Relaxed structures from a DFT study of Mn on Ni's site in NiSi (Pnma)

They can include metastable forms and reference structures, such as a clean host or a free molecule. Learned potentials proposed many of the starting structures, and made any amorphous part.

A periodic cell (MnNi47Si48, net moment 0.8 μB), relaxed in PBEsol:
96
Lattice="0 0 -11.022 0 -10.0772 -5.511 -10.1986 0 -5.511" pbc="T T T"
Ni -10.151 -9.233 -21.017
Si -9.284 -9.242 -18.815
Si -9.283 -5.878 -18.814
Ni -7.696 -7.563 -18.257
Ni -5.145 -7.55 -17.567
Si -6.733 -9.236 -17.013
Si -6.748 -5.875 -17.015
Si -8.558 -7.559 -16.054
Si -3.46 -7.547 -16.056
Si -8.562 -4.208 -16.065
Si -8.562 -0.835 -16.065
Ni -10.145 -9.238 -15.505
Ni -5.046 -9.22 -15.511
Ni -10.152 -5.887 -15.506
Ni -5.055 -5.86 -15.498
Ni -10.136 -2.522 -15.505
Ni -7.597 -9.238 -14.811
Ni -2.496 -9.232 -14.817
Ni -7.595 -5.875 -14.809
Ni -2.501 -5.875 -14.808
Ni -7.62 -2.521 -14.83
Si -0.908 -7.556 -14.257
Si -6.009 -7.549 -14.258
Si -5.999 -4.161 -14.256
Si -6 -0.882 -14.255
Si -4.215 -2.521 -13.36
Si -9.283 -9.241 -13.303
Si -4.182 -9.224 -13.322
Si -9.284 -5.878 -13.303
Si -4.187 -5.876 -13.291
Si -9.278 -2.522 -13.298
Ni -7.696 -7.557 -12.746
Ni -2.593 -7.559 -12.745
Ni -7.684 -4.204 -12.742
Ni -2.605 -4.185 -12.739
Ni -2.605 -0.857 -12.738
Ni -7.685 -0.839 -12.742
Ni -5.145 -7.571 -12.056
Ni -0.045 -7.559 -12.059
Ni -0.054 -4.208 -12.057
Ni -5.141 -4.201 -12.038
Ni -5.142 -0.842 -12.037
Si -6.748 -9.246 -11.504
Si -1.638 -9.245 -11.5
Si -6.732 -5.884 -11.502
Si -1.641 -5.879 -11.506
Si -6.727 -2.522 -11.5
Si -1.633 -2.521 -11.491
Si -8.557 -7.561 -10.543
Si -3.461 -7.573 -10.545
Si -8.558 -4.198 -10.543
Si -3.46 -4.201 -10.534
Si -8.558 -0.845 -10.542
Si -3.46 -0.843 -10.534
Ni -5.055 -9.261 -9.987
Ni -10.145 -5.882 -9.994
Ni -5.046 -5.9 -9.999
Ni -10.159 -2.522 -9.992
Ni -5.048 -2.521 -9.975
Ni -7.595 -9.245 -9.298
Ni -2.501 -9.245 -9.297
Ni -7.597 -5.882 -9.3
Ni -2.496 -5.888 -9.306
Ni -7.593 -2.522 -9.3
Ni -2.511 -2.522 -9.288
Si -6.003 -4.214 -8.751
Si -0.908 -4.202 -8.752
Si -6.003 -0.829 -8.751
Si -0.907 -0.841 -8.753
Si -6.009 -7.571 -8.747
Si -0.908 -7.564 -8.746
Si -4.186 -9.244 -7.78
Si -4.182 -5.896 -7.81
Si -9.29 -2.522 -7.788
Si -4.195 -2.521 -7.748
Ni -2.593 -7.561 -7.234
Ni -7.699 -4.19 -7.244
Ni -2.592 -4.207 -7.243
Ni -7.7 -0.853 -7.245
Ni -2.592 -0.836 -7.244
Ni -5.143 -4.249 -6.577
Ni -5.143 -0.793 -6.578
Ni -0.045 -7.561 -6.548
Ni -0.041 -4.204 -6.548
Ni -0.04 -0.839 -6.548
Si -1.641 -9.241 -5.995
Si -1.638 -5.875 -5.988
Si -6.707 -2.522 -5.997
Si -1.627 -2.521 -6.013
Si -3.466 -4.192 -5.033
Si -3.466 -0.85 -5.034
Mn -5.027 -2.52 -4.519
Ni -2.465 -2.521 -3.806
Si -0.913 -4.203 -3.234
Si -0.912 -0.84 -3.234
Ni -0.054 -0.835 -1.035

A periodic cell (MnNi47Si48, net moment 0.7 μB), relaxed in PBEsol:
96
Lattice="0 0 -11.022 0 -10.0772 -5.511 -10.1986 0 -5.511" pbc="T T T"
Ni -10.155 -9.232 -21.017
Si -9.284 -9.24 -18.813
Si -9.285 -5.877 -18.811
Ni -7.698 -7.56 -18.257
Ni -5.147 -7.55 -17.565
Si -6.734 -9.234 -17.013
Si -6.749 -5.873 -17.014
Si -8.56 -7.554 -16.053
Si -3.465 -7.544 -16.053
Si -8.565 -4.206 -16.063
Si -8.565 -0.832 -16.063
Ni -10.147 -9.236 -15.503
Ni -5.049 -9.22 -15.51
Ni -10.155 -5.884 -15.506
Ni -5.058 -5.858 -15.498
Ni -10.139 -2.519 -15.503
Ni -7.601 -9.235 -14.81
Ni -2.498 -9.229 -14.814
Ni -7.598 -5.871 -14.806
Ni -2.503 -5.871 -14.804
Ni -7.624 -2.519 -14.828
Si -0.912 -7.554 -14.256
Si -6.012 -7.546 -14.259
Si -6.001 -4.16 -14.254
Si -6.001 -0.879 -14.254
Si -4.218 -2.519 -13.359
Si -9.285 -9.239 -13.3
Si -4.185 -9.221 -13.319
Si -9.284 -5.876 -13.302
Si -4.189 -5.873 -13.289
Si -9.282 -2.519 -13.297
Ni -7.698 -7.556 -12.746
Ni -2.596 -7.558 -12.744
Ni -7.687 -4.2 -12.741
Ni -2.606 -4.182 -12.737
Ni -2.606 -0.857 -12.737
Ni -7.687 -0.839 -12.741
Ni -5.147 -7.566 -12.054
Ni -0.048 -7.558 -12.055
Ni -0.055 -4.205 -12.054
Ni -5.144 -4.197 -12.035
Ni -5.144 -0.841 -12.035
Si -6.749 -9.243 -11.503
Si -1.642 -9.242 -11.496
Si -6.734 -5.882 -11.502
Si -1.643 -5.877 -11.505
Si -6.728 -2.519 -11.497
Si -1.634 -2.519 -11.489
Si -8.56 -7.562 -10.542
Si -3.465 -7.572 -10.542
Si -8.562 -4.196 -10.541
Si -3.462 -4.199 -10.531
Si -8.562 -0.842 -10.541
Si -3.462 -0.84 -10.531
Ni -5.058 -9.258 -9.987
Ni -10.147 -5.88 -9.992
Ni -5.049 -5.896 -9.999
Ni -10.161 -2.519 -9.993
Ni -5.051 -2.519 -9.974
Ni -7.598 -9.245 -9.295
Ni -2.503 -9.245 -9.293
Ni -7.601 -5.881 -9.299
Ni -2.498 -5.887 -9.303
Ni -7.596 -2.519 -9.297
Ni -2.511 -2.519 -9.285
Si -6.006 -4.212 -8.751
Si -6.006 -0.827 -8.751
Si -6.012 -7.569 -8.748
Si -0.912 -7.562 -8.745
Si -0.91 -4.201 -8.75
Si -0.91 -0.837 -8.75
Si -4.189 -9.243 -7.778
Si -4.185 -5.895 -7.808
Si -9.291 -2.519 -7.787
Si -4.195 -2.519 -7.747
Ni -2.596 -7.558 -7.233
Ni -7.7 -4.187 -7.244
Ni -2.594 -4.205 -7.242
Ni -7.7 -0.852 -7.244
Ni -2.594 -0.834 -7.242
Ni -5.144 -4.245 -6.577
Ni -5.144 -0.794 -6.577
Ni -0.048 -7.558 -6.544
Ni -0.044 -4.204 -6.545
Ni -0.044 -0.835 -6.545
Si -1.643 -9.239 -5.994
Si -1.642 -5.874 -5.985
Si -6.708 -2.519 -5.993
Si -1.627 -2.519 -6.012
Si -3.471 -4.19 -5.03
Si -3.471 -0.849 -5.03
Mn -5.03 -2.519 -4.514
Ni -2.467 -2.519 -3.803
Si -0.915 -4.201 -3.232
Si -0.915 -0.838 -3.232
Ni -0.055 -0.834 -1.032

A periodic cell (MnNi47Si48, net moment 1.3 μB), relaxed in r2SCAN:
96
Lattice="0 0 -11.137 0 -10.035 -5.5685 -10.221 0 -5.5685" pbc="T T T"
Ni -10.185 -9.194 -21.225
Si -9.305 -9.2 -19.027
Si -9.307 -5.853 -19.028
Ni -7.706 -7.528 -18.437
Ni -5.15 -7.52 -17.757
Si -6.75 -9.195 -17.17
Si -6.761 -5.848 -17.17
Si -8.579 -7.522 -16.241
Si -3.473 -7.516 -16.241
Si -8.585 -4.189 -16.249
Si -8.585 -0.829 -16.249
Ni -10.177 -9.196 -15.655
Ni -5.07 -9.184 -15.661
Ni -10.185 -5.858 -15.657
Ni -10.172 -2.509 -15.654
Ni -5.077 -5.831 -15.649
Ni -7.625 -9.196 -14.974
Ni -2.514 -9.191 -14.977
Ni -2.513 -5.857 -14.967
Ni -7.626 -5.848 -14.97
Ni -7.648 -2.509 -14.994
Si -6.025 -7.514 -14.388
Si -0.913 -7.525 -14.384
Si -6.02 -4.152 -14.375
Si -6.02 -0.865 -14.375
Si -9.307 -9.2 -13.46
Si -4.196 -9.182 -13.475
Si -9.305 -5.853 -13.459
Si -9.303 -2.509 -13.457
Si -4.221 -2.509 -13.508
Si -4.198 -5.848 -13.448
Ni -7.706 -7.525 -12.869
Ni -2.593 -7.527 -12.867
Ni -7.7 -4.182 -12.861
Ni -2.602 -4.166 -12.86
Ni -2.602 -0.852 -12.86
Ni -7.7 -0.835 -12.861
Ni -5.15 -7.532 -12.188
Ni -0.039 -7.524 -12.19
Ni -5.148 -4.18 -12.169
Ni -0.047 -4.186 -12.191
Ni -5.148 -0.838 -12.169
Si -6.761 -9.205 -11.601
Si -1.642 -9.201 -11.598
Si -6.75 -5.857 -11.602
Si -1.646 -5.852 -11.604
Si -6.745 -2.509 -11.596
Si -1.639 -2.509 -11.589
Si -8.579 -7.531 -10.672
Si -3.473 -7.537 -10.673
Si -8.581 -4.18 -10.669
Si -3.47 -4.181 -10.661
Si -8.581 -0.838 -10.669
Si -3.47 -0.837 -10.661
Ni -5.077 -9.222 -10.08
Ni -10.177 -5.856 -10.086
Ni -5.07 -5.868 -10.092
Ni -10.191 -2.509 -10.087
Ni -5.071 -2.509 -10.068
Ni -7.626 -9.204 -9.402
Ni -2.513 -9.196 -9.398
Ni -7.625 -5.857 -9.406
Ni -2.514 -5.861 -9.409
Ni -7.624 -2.509 -9.403
Ni -2.524 -2.509 -9.392
Si -6.025 -7.539 -8.819
Si -0.913 -7.528 -8.816
Si -6.02 -4.193 -8.82
Si -0.911 -4.184 -8.82
Si -6.02 -0.824 -8.82
Si -0.911 -0.833 -8.82
Si -4.198 -9.204 -7.879
Si -4.196 -5.87 -7.907
Si -9.311 -2.509 -7.888
Si -4.205 -2.509 -7.853
Ni -2.593 -7.526 -7.299
Ni -7.712 -4.176 -7.311
Ni -2.59 -4.188 -7.307
Ni -7.712 -0.842 -7.311
Ni -2.59 -0.83 -7.307
Ni -0.039 -7.529 -6.622
Ni -5.149 -4.227 -6.649
Ni -0.034 -4.185 -6.623
Ni -5.149 -0.79 -6.649
Ni -0.034 -0.832 -6.623
Si -6.736 -2.509 -6.051
Si -1.631 -2.509 -6.054
Si -1.646 -9.201 -6.035
Si -1.642 -5.851 -6.029
Si -3.463 -4.192 -5.11
Si -3.463 -0.825 -5.11
Mn -5.043 -2.509 -4.571
Ni -2.483 -2.509 -3.857
Si -0.919 -4.183 -3.248
Si -0.919 -0.834 -3.248
Ni -0.047 -0.831 -1.054

A periodic cell (MnNi47Si48, net moment 1 μB), relaxed in RPBE:
96
Lattice="0 0 -11.3348 0 -10.1352 -5.6674 -10.4258 0 -5.6674" pbc="T T T"
Ni -10.389 -9.284 -21.604
Si -9.491 -9.291 -19.371
Si -9.492 -5.91 -19.369
Ni -7.86 -7.603 -18.767
Ni -5.253 -7.593 -18.071
Si -6.884 -9.287 -17.472
Si -6.899 -5.906 -17.471
Si -8.75 -7.598 -16.534
Si -3.543 -7.589 -16.533
Si -8.757 -4.232 -16.542
Si -8.757 -0.836 -16.542
Ni -10.381 -9.288 -15.934
Ni -5.17 -9.277 -15.941
Ni -10.389 -5.919 -15.937
Ni -5.178 -5.887 -15.929
Ni -10.372 -2.534 -15.934
Ni -7.799 -2.534 -15.256
Ni -7.778 -9.289 -15.238
Ni -2.563 -9.283 -15.242
Ni -7.777 -5.907 -15.235
Ni -2.566 -5.909 -15.232
Si -6.144 -7.589 -14.64
Si -0.932 -7.598 -14.635
Si -6.138 -4.186 -14.633
Si -6.138 -0.881 -14.633
Si -4.311 -2.534 -13.761
Si -9.492 -9.293 -13.702
Si -4.28 -9.275 -13.72
Si -9.491 -5.912 -13.704
Si -4.283 -5.906 -13.69
Si -9.489 -2.534 -13.7
Ni -7.86 -7.6 -13.1
Ni -2.647 -7.603 -13.097
Ni -7.852 -4.224 -13.094
Ni -2.656 -4.204 -13.09
Ni -2.656 -0.863 -13.09
Ni -7.852 -0.844 -13.094
Ni -5.253 -7.61 -12.404
Ni -0.041 -7.6 -12.406
Ni -5.251 -4.218 -12.386
Ni -0.048 -4.229 -12.405
Ni -5.251 -0.849 -12.386
Si -6.899 -9.297 -11.804
Si -1.678 -9.296 -11.797
Si -6.884 -5.916 -11.804
Si -1.681 -5.91 -11.807
Si -6.88 -2.534 -11.799
Si -1.67 -2.534 -11.79
Si -8.75 -7.605 -10.867
Si -3.543 -7.614 -10.866
Si -8.752 -4.221 -10.864
Si -3.54 -4.222 -10.855
Si -8.752 -0.847 -10.864
Si -3.54 -0.845 -10.855
Ni -5.178 -9.316 -10.262
Ni -10.381 -5.915 -10.267
Ni -5.17 -5.926 -10.274
Ni -10.396 -2.534 -10.268
Ni -5.172 -2.534 -10.249
Ni -7.777 -9.296 -9.568
Ni -2.566 -9.294 -9.565
Ni -7.778 -5.914 -9.571
Ni -2.563 -5.92 -9.574
Ni -7.775 -2.534 -9.569
Ni -2.574 -2.534 -9.557
Si -6.144 -7.614 -8.973
Si -0.932 -7.605 -8.968
Si -6.141 -4.235 -8.972
Si -0.929 -4.226 -8.973
Si -6.141 -0.833 -8.972
Si -0.929 -0.842 -8.973
Si -4.28 -5.928 -8.052
Si -4.283 -9.297 -8.023
Si -9.5 -2.534 -8.034
Si -4.289 -2.534 -7.996
Ni -2.647 -7.6 -7.43
Ni -7.865 -4.21 -7.44
Ni -2.642 -4.229 -7.438
Ni -7.865 -0.858 -7.44
Ni -2.642 -0.839 -7.438
Ni -5.251 -4.269 -6.767
Ni -5.251 -0.799 -6.767
Ni -0.041 -7.603 -6.738
Ni -0.035 -4.229 -6.74
Ni -0.035 -0.839 -6.74
Si -1.661 -2.534 -6.159
Si -1.681 -9.293 -6.139
Si -1.678 -5.907 -6.13
Si -6.859 -2.534 -6.141
Si -3.542 -4.219 -5.201
Si -3.542 -0.848 -5.201
Mn -5.148 -2.534 -4.642
Ni -2.533 -2.534 -3.921
Si -0.937 -4.225 -3.3
Si -0.937 -0.842 -3.3
Ni -0.048 -0.839 -1.07
